Relaxed crystal structures

Mg16Hg16ZnSe16S16 (P1), no spin, relaxed in r2SCAN+rVV10:
{"group": "P1", "cell": {"a": 11.862, "b": 11.81, "c": 11.808, "alpha": 89.73, "beta": 89.3, "gamma": 89.8}, "sites": [["Zn", "1a", 0.2414, 0.2364, 0.9927], ["Hg", "1a", 0.1313, 0.0735, 0.1606], ["Mg", "1a", 0.9951, 0.9953, 0.9955], ["Mg", "1a", 0.0041, 0.2527, 0.7546], ["Mg", "1a", 0.0015, 0.4956, 0.497], ["Mg", "1a", -0.0002, 0.7462, 0.2476], ["Mg", "1a", 0.2507, 0.0035, 0.7516], ["Mg", "1a", 0.2576, 0.2642, 0.5197], ["Mg", "1a", 0.2474, 0.4955, 0.2482], ["Mg", "1a", 0.2461, 0.7469, -0.0041], ["Mg", "1a", 0.509, -0.0035, 0.5059], ["Mg", "1a", 0.4992, 0.2514, 0.2503], ["Mg", "1a", 0.4968, 0.4933, -0.0047], ["Mg", "1a", 0.5026, 0.7501, 0.7519], ["Mg", "1a", 0.7448, 0.0006, 0.2478], ["Mg", "1a", 0.7383, 0.2527, -0.0071], ["Mg", "1a", 0.7495, 0.5002, 0.7476], ["Mg", "1a", 0.7493, 0.7508, 0.4959], ["Hg", "1a", 0.486, 0.4976, 0.4846], ["Hg", "1a", 0.5005, 0.731, 0.202], ["Hg", "1a", 0.4667, 0.9951, 0.9969], ["Hg", "1a", 0.4965, 0.2462, 0.7302], ["Hg", "1a", 0.7345, 0.4823, 0.2497], ["Hg", "1a", 0.7479, 0.7343, 0.9857], ["Hg", "1a", 0.7314, 0.9878, 0.7567], ["Hg", "1a", 0.7448, 0.2333, 0.4896], ["Hg", "1a", 0.9839, 0.4947, 0.9866], ["Hg", "1a", 0.9927, 0.7368, 0.718], ["Hg", "1a", 0.9735, 0.9889, 0.4989], ["Hg", "1a", 0.9798, 0.2467, 0.2043], ["Hg", "1a", 0.2413, 0.4858, 0.7606], ["Hg", "1a", 0.245, 0.7275, 0.4927], ["Hg", "1a", 0.2578, 1.011, 0.3657], ["Se", "1a", 0.8794, 0.8672, 0.8644], ["Se", "1a", 0.8687, 0.1255, 0.6381], ["Se", "1a", 0.8815, 0.3643, 0.367], ["Se", "1a", 0.8683, 0.6186, 0.1306], ["Se", "1a", 0.1302, 0.8786, 0.6158], ["Se", "1a", 0.1102, 0.1533, 0.4121], ["Se", "1a", 0.1347, 0.3778, 0.1047], ["Se", "1a", 0.1166, 0.6298, 0.8685], ["Se", "1a", 0.3974, 0.8571, 0.377], ["Se", "1a", 0.3638, 0.1343, 0.13], ["Se", "1a", 0.3705, 0.3571, 0.8817], ["Se", "1a", 0.3748, 0.6196, 0.6344], ["Se", "1a", 0.6263, 0.881, 0.1097], ["Se", "1a", 0.6099, 0.125, 0.8761], ["Se", "1a", 0.6273, 0.3801, 0.614], ["Se", "1a", 0.6188, 0.6327, 0.3678], ["S", "1a", 0.3641, 0.3665, 0.3674], ["S", "1a", 0.3608, 0.6085, 0.1081], ["S", "1a", 0.3633, 0.864, 0.8634], ["S", "1a", 0.3701, 0.1138, 0.6144], ["S", "1a", 0.612, 0.3674, 0.1164], ["S", "1a", 0.6146, 0.6124, 0.8652], ["S", "1a", 0.6206, 0.8629, 0.6189], ["S", "1a", 0.6137, 0.1155, 0.3663], ["S", "1a", 0.8617, 0.3664, 0.8637], ["S", "1a", 0.8622, 0.6117, 0.6056], ["S", "1a", 0.865, 0.8679, 0.3621], ["S", "1a", 0.8423, 0.1114, 0.1], ["S", "1a", 0.115, 0.3749, 0.6243], ["S", "1a", 0.1163, 0.6133, 0.3649], ["S", "1a", 0.1059, 0.8457, 0.105], ["S", "1a", 0.1256, 0.1249, 0.8711]]}

MgHgSeS (R3m), relaxed in r2SCAN:
{"group": "R3m", "cell": {"a": 4.19, "c": 20.532}, "sites": [["Mg", "3a", 0, 0, 0], ["Hg", "3a", 0, 0, 0.4891], ["Se", "3a", 0, 0, 0.874], ["S", "3a", 0, 0, 0.3644]]}
